Computed properties of CaScCuTe3 (Cmcm)

CaScCuTe3 was derived from BaScCuTe3 (Cmcm; itself a constructed crystal) by replacing Ba by Ca.

Method
The geometry is from r2SCAN (VASP, 520 eV cutoff) under symmetry constraints. Single-point runs followed with the hybrid HSE06 (VASP). Values from PBEsol (VASP) follow a separate relaxation.

Computing times, on virtual CPUs of a shared Intel Xeon server
Method | k-points | One run
r2SCAN (VASP) | 7×7×3 | 10 min on 16 CPUs
PBEsol (VASP) | 7×7×3 | 3.4 min on 6 CPUs
HSE06 (VASP) | 4×4×2 | 42 min on 16 CPUs
One run is the wall time to compute the 12-atom cell from scratch, at fixed geometry with those k-points, plus any analysis of its bands, orbitals and charges, which differs between methods.

Spin-orbit coupling is left out of the properties listed below, though the crystal holds Te. The thermal expansion is from quasi-harmonic theory to first order, for the perfect crystal. Against 85 measured crystals, PBEsol's mean coefficient was typically 8% off in insulators and 12% in metals, mostly too low, and one time in ten a quarter off or more. The phonons were computed in supercells, with k-meshes of their own.

Structure
The crystal is orthorhombic (Cmcm). Its primitive cell in fractional coordinates:
a, b, c = 7.332, 7.332, 10.962 Å; α, β, γ = 90°, 90°, 146.92°
Sc 0 0 0
Sc 0 0 0.5
Cu 0.473 0.527 0.25
Cu 0.527 0.473 0.75
Te 0.0853 0.9147 0.25
Te 0.9147 0.0853 0.75
Te 0.6391 0.3609 0.5618
Te 0.3609 0.6391 0.4382
Te 0.3609 0.6391 0.0618
Te 0.6391 0.3609 0.9382
Ca 0.7617 0.2383 0.25
Ca 0.2383 0.7617 0.75

Properties
Band gap (eV): r2SCAN gives 0.49, HSE06 gives 0.91, PBEsol gives 0.10
Formation energy (eV/atom): r2SCAN gives −1.241, PBEsol gives −1.067
Volume per atom (Å³): r2SCAN gives 26.81, PBEsol gives 25.45
Mean linear thermal expansion coefficient at 300 K (10⁻⁶/K): PBEsol gives 17.0

In r2SCAN the gap is indirect; the valence edge is mainly Te p; the conduction edge is mainly Sc d.

Stability
At 0 K, r2SCAN finds almost no stiffness against one strain, though PBEsol finds no imaginary vibration at the zone centre.